Relaxed structures: I4/mmm Ba2HfS4(110) on I-42d CuInS2(101)

2 cells of Ba2HfS4(110) on 3 of CuInS2(101), with [1-10] along [11-1]; the film is strained by −2.6% and −4.3% in the plane and +2.9% along its normal. The learned potential PET-MAD placed the film on the substrate, for up to three pairs of terminations. DFT then relaxed up to 6 Å on each side of the interface, with the rest of the substrate held and the rest of the film rigid, and the same atoms of each slab alone.

The interface (28 Ba, 30 Cu, 14 Hf, 30 In and 116 S atoms), relaxed in r2SCAN+rVV10:
218
Lattice="-2.7485 6.1944 0 -13.7427 -6.1944 0 0 0 64" pbc="T T F"
S -12.278 -4.136 7.314
S -9.529 2.058 7.314
S -4.032 2.058 7.314
Cu -13.749 -5.532 7.95
Cu -11 0.662 7.95
Cu -5.503 0.662 7.95
Cu -13.433 -2.775 8.602
Cu -7.936 -2.775 8.602
Cu -5.187 3.42 8.602
S -12.501 -0.626 8.781
S -7.004 -0.626 8.781
S -1.507 -0.626 8.781
In -11.098 -4.754 9.362
In -8.35 1.441 9.362
In -2.853 1.441 9.362
S -15.016 -2.957 10.145
S -9.519 -2.957 10.145
S -6.77 3.237 10.145
In -10.993 -1.04 10.73
In -5.496 -1.04 10.73
In -2.747 5.154 10.73
S -12.349 -5.336 11.469
S -9.6 0.859 11.469
S -4.103 0.859 11.469
Cu -13.73 -3.565 11.952
Cu -8.233 -3.566 11.952
Cu -5.484 2.629 11.952
S -12.528 -1.709 12.563
S -7.031 -1.709 12.563
S -4.282 4.486 12.563
Cu -13.743 0.145 13.179
Cu -8.246 0.145 13.179
Cu -2.749 0.145 13.179
S -9.62 -4.267 13.652
S -6.871 1.927 13.652
S -1.374 1.927 13.652
In -10.994 -2.343 14.411
In -5.497 -2.343 14.411
In -2.749 3.852 14.411
S -14.957 -0.489 15.027
S -9.46 -0.489 15.027
S -3.963 -0.489 15.027
In -13.743 -4.83 15.642
In -10.994 1.364 15.642
In -5.497 1.364 15.642
S -12.368 -2.906 16.401
S -6.871 -2.906 16.401
S -4.123 3.289 16.401
Cu -13.743 -1.123 16.874
Cu -8.246 -1.123 16.874
Cu -2.748 -1.123 16.874
S -12.528 0.73 17.49
S -7.031 0.73 17.49
S -1.534 0.73 17.49
Cu -10.994 -3.611 18.105
Cu -8.246 2.584 18.105
Cu -2.749 2.584 18.105
S -15.117 -1.828 18.578
S -9.62 -1.828 18.578
S -4.123 -1.828 18.578
In -13.743 -6.098 19.337
In -10.994 0.097 19.337
In -5.497 0.096 19.337
S -12.209 -4.244 19.953
S -9.46 1.95 19.953
S -3.963 1.95 19.953
In -13.743 -2.391 20.569
In -8.246 -2.391 20.569
In -5.497 3.803 20.569
S -12.368 -0.467 21.328
S -6.871 -0.467 21.328
S -1.374 -0.467 21.328
Cu -10.994 -4.878 21.8
Cu -8.246 1.316 21.8
Cu -2.749 1.316 21.8
S -9.78 -3.025 22.416
S -7.031 3.17 22.416
S -1.534 3.17 22.416
Cu -10.994 -1.171 23.032
Cu -5.497 -1.171 23.032
Cu -2.749 5.023 23.032
S -15.117 0.611 23.505
S -9.62 0.611 23.505
S -4.123 0.611 23.505
In -13.743 -3.659 24.263
In -8.246 -3.659 24.263
In -5.497 2.536 24.263
S -12.209 -1.805 24.879
S -6.712 -1.805 24.879
S -3.963 4.389 24.879
In -13.743 0.048 25.495
In -8.246 0.048 25.495
In -2.749 0.048 25.495
S -6.896 1.977 26.224
S -9.655 -4.219 26.268
S -1.307 1.964 26.27
Cu -5.525 -2.487 26.688
Cu -2.676 3.769 26.687
Cu -11.074 -2.469 26.857
S -4.419 -0.56 27.178
S -15.208 -0.611 27.419
S -9.735 -0.612 27.393
Cu -5.499 1.317 27.909
Cu -13.63 -4.898 28.006
Cu -11.089 1.154 27.976
S -9.736 3.021 28.292
S -4.177 3.133 28.3
S -12.233 -3.195 28.786
In -2.865 -1.178 28.986
In -7.962 -1.036 29.098
In -13.827 -1.312 29.387
S -1.504 0.741 29.545
S -12.12 0.419 29.905
S -6.54 0.787 29.868
In -8.2 2.557 30.134
In -3.015 2.502 30.39
In -10.51 -3.714 30.63
S -4.331 -1.627 30.869
S -15.591 -1.56 31.179
S -8.958 -1.776 31.258
S -9.481 1.663 32.06
S -0.696 1.529 32.358
S -4.195 2.419 32.624
S -10.249 -3.951 33.132
Ba -11.277 -0.576 33.089
Ba -2.773 -0.603 33.281
Hf -7.835 -2.841 33.479
Hf -1.827 3.249 33.458
Ba -7.059 1.224 33.842
S -5.74 -1.68 33.996
S -13.675 -1.762 34.4
Ba -12.57 -5.214 34.454
S -8.981 -1.31 35.163
S -3.341 4.699 35.334
S -10.451 1.754 35.384
S -2.082 1.707 35.488
S -7.202 1.218 37.001
Hf -1.282 0.096 37.145
Hf -9.528 0.168 37.108
Ba -6.185 -2.051 37.185
S -12.679 -5.018 37.436
Ba -14.372 -2.096 37.394
Ba -10.008 -3.737 37.508
S -3.491 -0.893 37.513
Ba -4.484 2.414 37.516
S -11.697 -0.846 37.553
S -8.683 -1.348 39.007
S -10.057 1.751 39.008
S -1.811 1.751 39.008
S -3.186 4.846 39.007
Ba -12.944 -5.132 40.799
S -10.278 -3.901 40.801
Hf -7.998 -2.894 40.799
S -13.96 -1.896 40.798
S -5.714 -1.896 40.798
Ba -11.296 -0.656 40.798
Ba -3.05 -0.656 40.798
Ba -7.447 1.062 40.799
S -4.781 2.293 40.801
Hf -2.5 3.3 40.799
S -8.682 -1.346 42.589
S -10.058 1.749 42.588
S -1.812 1.749 42.588
S -3.185 4.848 42.589
S -12.585 -4.994 44.38
Ba -9.922 -3.753 44.379
Ba -14.318 -2.035 44.38
Ba -6.073 -2.035 44.38
S -11.653 -0.804 44.383
S -3.407 -0.804 44.383
Hf -9.372 0.203 44.38
Hf -1.126 0.203 44.38
S -7.088 1.201 44.38
Ba -4.425 2.441 44.379
S -8.683 -1.348 46.169
S -10.057 1.751 46.17
S -1.811 1.751 46.17
S -3.186 4.846 46.169
Ba -12.944 -5.132 47.961
S -10.278 -3.901 47.964
Hf -7.998 -2.894 47.961
S -13.96 -1.896 47.961
S -5.714 -1.896 47.961
Ba -11.296 -0.656 47.96
Ba -3.05 -0.656 47.96
Ba -7.447 1.062 47.961
S -4.781 2.293 47.964
Hf -2.5 3.3 47.961
S -8.682 -1.346 49.751
S -10.058 1.749 49.75
S -1.812 1.749 49.75
S -3.185 4.848 49.751
S -12.594 -4.935 51.537
Ba -9.912 -3.71 51.472
Ba -14.358 -2.016 51.471
Ba -6.112 -2.016 51.471
S -11.68 -0.788 51.536
S -3.434 -0.788 51.536
S -7.096 1.26 51.537
Ba -4.415 2.484 51.472
Hf -9.352 0.155 51.595
Hf -1.106 0.156 51.595
S -10.099 1.846 53.236
S -1.853 1.846 53.236
S -8.682 -1.34 53.387
S -3.185 4.854 53.387
Ba -12.864 -5.071 54.901
Ba -11.407 -0.681 54.887
Ba -3.161 -0.681 54.887
Ba -7.367 1.123 54.901
S -10.275 -3.609 55.327
Hf -7.882 -3.171 55.258
S -4.778 2.585 55.327
Hf -2.385 3.023 55.258
S -14.204 -1.681 55.359
S -5.959 -1.681 55.359
S -9.867 1.291 56.679
S -1.621 1.292 56.679

The strained slab of I4/mmm Ba2HfS4(110) alone (28 Ba, 14 Hf and 56 S atoms), relaxed in r2SCAN+rVV10:
98
Lattice="-2.7485 6.1944 0 -13.7427 -6.1944 0 0 0 38.4" pbc="T T F"
S -9.765 1.359 6.886
S -1.517 1.364 6.882
S -10.307 -3.593 7.821
S -4.809 2.603 7.809
Hf -7.96 -3.223 8.337
Hf -2.464 2.971 8.336
Ba -11.403 -0.749 8.402
Ba -3.157 -0.75 8.387
S -14.224 -1.761 8.58
S -5.979 -1.758 8.576
Ba -12.857 -5.072 8.723
Ba -7.357 1.125 8.723
S -8.917 -1.439 10.175
S -3.424 4.753 10.174
S -10.423 1.673 10.329
S -2.186 1.667 10.327
S -12.732 -4.965 11.893
S -7.232 1.23 11.895
Ba -14.459 -2.085 11.955
Ba -6.211 -2.084 11.957
Hf -9.504 0.08 11.988
Hf -1.261 0.079 11.987
Ba -10.04 -3.778 12.309
S -11.781 -0.867 12.291
S -3.535 -0.869 12.3
Ba -4.543 2.417 12.313
S -8.682 -1.353 13.832
S -10.055 1.747 13.832
S -1.81 1.747 13.832
S -3.185 4.842 13.832
Ba -12.943 -5.136 15.624
S -10.277 -3.905 15.627
Hf -7.996 -2.898 15.624
S -13.958 -1.9 15.624
S -5.712 -1.9 15.624
Ba -11.294 -0.66 15.623
Ba -3.049 -0.66 15.623
Ba -7.446 1.058 15.624
S -4.78 2.289 15.627
Hf -2.499 3.296 15.624
S -8.681 -1.351 17.414
S -10.056 1.745 17.413
S -1.811 1.745 17.413
S -3.184 4.844 17.414
S -12.584 -4.998 19.205
Ba -9.92 -3.757 19.204
Ba -14.317 -2.039 19.205
Ba -6.071 -2.039 19.205
S -11.651 -0.808 19.208
S -3.406 -0.808 19.208
Hf -9.37 0.199 19.205
Hf -1.125 0.199 19.205
S -7.087 1.197 19.205
Ba -4.423 2.437 19.204
S -8.682 -1.353 20.994
S -10.055 1.747 20.995
S -1.81 1.747 20.995
S -3.185 4.842 20.994
Ba -12.943 -5.136 22.786
S -10.277 -3.905 22.789
Hf -7.996 -2.898 22.787
S -13.958 -1.9 22.786
S -5.712 -1.9 22.786
Ba -11.294 -0.66 22.785
Ba -3.049 -0.66 22.785
Ba -7.446 1.058 22.786
S -4.78 2.289 22.789
Hf -2.499 3.296 22.787
S -8.681 -1.351 24.576
S -10.056 1.745 24.575
S -1.811 1.745 24.575
S -3.184 4.844 24.576
Ba -9.911 -3.714 26.297
Ba -14.356 -2.02 26.296
Ba -6.111 -2.02 26.296
Ba -4.414 2.48 26.297
S -12.592 -4.939 26.362
S -11.678 -0.793 26.361
S -3.432 -0.793 26.361
Hf -9.35 0.151 26.42
Hf -1.105 0.151 26.42
S -7.095 1.256 26.362
S -10.098 1.842 28.061
S -1.852 1.842 28.061
S -8.681 -1.345 28.212
S -3.184 4.85 28.212
Ba -12.863 -5.075 29.726
Ba -11.406 -0.685 29.712
Ba -3.16 -0.685 29.712
Ba -7.366 1.119 29.726
Hf -7.881 -3.176 30.083
Hf -2.384 3.019 30.083
S -10.273 -3.613 30.152
S -14.203 -1.685 30.184
S -5.958 -1.685 30.184
S -4.776 2.581 30.152
S -9.865 1.287 31.504
S -1.62 1.287 31.504

The interface (28 Ba, 30 Cu, 14 Hf, 30 In and 116 S atoms), relaxed in r2SCAN+rVV10:
218
Lattice="-2.7485 6.1944 0 -13.7427 -6.1944 0 0 0 64" pbc="T T F"
S -12.39 -0.529 7.377
S -6.893 -0.529 7.377
S -1.396 -0.528 7.377
S -14.881 -2.906 8.578
S -9.383 -2.906 8.578
S -6.635 3.288 8.578
In -13.353 1.217 8.661
In -7.856 1.217 8.661
In -2.358 1.217 8.661
In -10.977 -1.175 9.242
In -5.48 -1.175 9.242
In -2.731 5.019 9.242
S -12.477 -5.368 10.159
S -9.729 0.827 10.159
S -4.232 0.827 10.159
Cu -13.845 -3.522 10.517
Cu -8.348 -3.522 10.517
Cu -5.6 2.672 10.517
S -12.506 -1.733 11.161
S -7.009 -1.733 11.161
S -4.26 4.461 11.161
Cu -13.725 0.115 11.763
Cu -8.227 0.115 11.763
Cu -2.73 0.115 11.763
S -9.634 -4.272 12.273
S -6.885 1.922 12.273
S -1.388 1.922 12.273
In -10.994 -2.343 13.021
In -5.497 -2.343 13.021
In -2.749 3.852 13.021
S -14.957 -0.489 13.637
S -9.46 -0.489 13.637
S -3.963 -0.489 13.637
In -13.743 -4.83 14.252
In -10.994 1.364 14.252
In -5.497 1.364 14.252
S -12.368 -2.906 15.011
S -6.871 -2.906 15.011
S -4.123 3.289 15.011
Cu -13.743 -1.123 15.484
Cu -8.246 -1.123 15.484
Cu -2.748 -1.123 15.484
S -12.528 0.73 16.1
S -7.031 0.73 16.1
S -1.534 0.73 16.1
Cu -10.994 -3.611 16.716
Cu -8.246 2.584 16.716
Cu -2.749 2.584 16.716
S -15.117 -1.828 17.188
S -9.62 -1.828 17.188
S -4.123 -1.828 17.188
In -13.743 -6.098 17.947
In -10.994 0.097 17.947
In -5.497 0.096 17.947
S -12.209 -4.244 18.563
S -9.46 1.95 18.563
S -3.963 1.95 18.563
In -13.743 -2.391 19.179
In -8.246 -2.391 19.179
In -5.497 3.803 19.179
S -12.368 -0.467 19.938
S -6.871 -0.467 19.938
S -1.374 -0.467 19.938
Cu -10.994 -4.878 20.41
Cu -8.246 1.316 20.41
Cu -2.749 1.316 20.41
S -9.78 -3.025 21.026
S -7.031 3.17 21.026
S -1.534 3.17 21.026
Cu -10.994 -1.171 21.642
Cu -5.497 -1.171 21.642
Cu -2.749 5.023 21.642
S -15.117 0.611 22.115
S -9.62 0.611 22.115
S -4.123 0.611 22.115
In -13.743 -3.659 22.873
In -8.246 -3.659 22.873
In -5.497 2.536 22.873
S -12.209 -1.805 23.489
S -6.712 -1.805 23.489
S -3.963 4.389 23.489
In -13.743 0.048 24.105
In -8.246 0.048 24.105
In -2.749 0.048 24.105
S -9.62 -4.222 24.864
S -6.871 1.973 24.864
S -1.374 1.973 24.864
Cu -10.994 -2.439 25.337
Cu -5.497 -2.439 25.337
Cu -2.749 3.755 25.337
S -15.277 -0.586 25.952
S -9.78 -0.586 25.952
S -4.282 -0.586 25.952
Cu -13.775 -4.97 26.537
Cu -10.931 1.323 26.569
Cu -5.515 1.258 26.598
S -12.431 -3.166 26.913
S -4.14 3.048 27.051
S -9.517 3.053 27.175
In -13.717 -1.247 27.742
In -8.168 -1.175 27.769
In -5.554 4.927 27.849
S -1.274 0.608 28.33
S -12.305 0.732 28.342
S -6.647 0.648 28.512
In -11.161 -3.681 28.955
In -2.825 2.386 29.069
In -8.167 2.492 29.262
S -9.887 -1.628 29.534
S -15.167 -1.789 29.645
Cu -10.67 0.481 29.815
S -3.995 -1.783 30.024
Cu -13.673 -6.111 30.056
Cu -5.528 0.019 30.525
S -12.585 -4.274 30.785
Cu -8.644 -2.549 31.108
S -4.004 1.686 31.104
S -9.729 1.998 31.152
Cu -4.854 3.765 31.17
Cu -13.859 -2.52 31.31
S -7.388 -0.677 31.768
S -3.574 5.463 31.988
S -9.794 -3.347 33.001
Ba -10.909 -0.335 33.099
S -13.812 -1.527 33.281
Hf -7.55 -2.345 33.543
Hf -2.527 3.911 33.515
Ba -12.471 -4.65 33.764
Ba -2.999 -0.048 33.926
Ba -7.145 1.507 33.868
S -5.28 -1.796 34.226
S -4.55 2.779 34.237
S -10.097 1.92 35.218
S -8.558 -1.028 35.332
S -1.406 2.283 35.271
S -2.758 5.355 35.421
Hf -9.163 0.644 37.109
Hf -0.831 0.743 37.121
S -6.875 1.654 37.109
S -12.254 -4.487 37.191
S -3.091 -0.297 37.226
Ba -14.019 -1.57 37.268
Ba -5.785 -1.575 37.257
Ba -4.159 2.947 37.296
Ba -9.61 -3.284 37.379
S -11.366 -0.413 37.496
S -8.356 -0.85 38.956
S -9.729 2.249 38.955
S -1.484 2.249 38.955
S -2.859 5.344 38.956
Ba -12.614 -4.638 40.746
S -9.95 -3.397 40.747
Hf -7.667 -2.4 40.747
S -13.631 -1.392 40.749
S -5.386 -1.392 40.749
Ba -10.966 -0.162 40.747
Ba -2.72 -0.162 40.747
Ba -7.117 1.557 40.746
S -4.453 2.797 40.747
Hf -2.17 3.795 40.747
S -8.355 -0.848 42.536
S -9.73 2.247 42.537
S -1.485 2.247 42.537
S -2.858 5.346 42.536
S -12.257 -4.489 44.331
Ba -9.591 -3.259 44.328
Ba -13.988 -1.54 44.327
Ba -5.743 -1.54 44.327
S -11.325 -0.3 44.328
S -3.079 -0.3 44.328
Hf -9.041 0.697 44.328
Hf -0.795 0.697 44.328
S -6.76 1.705 44.331
Ba -4.094 2.936 44.328
S -8.356 -0.85 46.118
S -9.729 2.249 46.117
S -1.484 2.249 46.117
S -2.859 5.344 46.118
Ba -12.614 -4.638 47.908
S -9.95 -3.397 47.909
Hf -7.667 -2.4 47.91
S -13.631 -1.392 47.912
S -5.386 -1.392 47.912
Ba -10.966 -0.162 47.909
Ba -2.72 -0.162 47.909
Ba -7.117 1.557 47.908
S -4.453 2.797 47.909
Hf -2.17 3.795 47.91
S -8.355 -0.848 49.698
S -9.73 2.247 49.699
S -1.485 2.247 49.699
S -2.858 5.346 49.698
Ba -9.552 -3.277 51.419
Ba -13.997 -1.584 51.42
Ba -5.752 -1.584 51.42
Ba -4.055 2.917 51.419
S -12.23 -4.505 51.484
S -11.316 -0.359 51.485
S -3.071 -0.359 51.485
Hf -9.061 0.745 51.543
Hf -0.815 0.745 51.543
S -6.733 1.689 51.484
S -8.313 -0.945 53.184
S -2.817 5.249 53.184
S -9.73 2.241 53.335
S -1.485 2.241 53.335
Ba -12.503 -4.612 54.835
Ba -11.046 -0.223 54.849
Ba -2.8 -0.223 54.849
Ba -7.006 1.582 54.835
Hf -7.782 -2.122 55.206
Hf -2.285 4.072 55.206
S -9.705 -3.612 55.307
S -13.635 -1.685 55.275
S -5.389 -1.685 55.275
S -4.208 2.582 55.307
S -8.546 -0.391 56.627
S -3.049 5.804 56.627
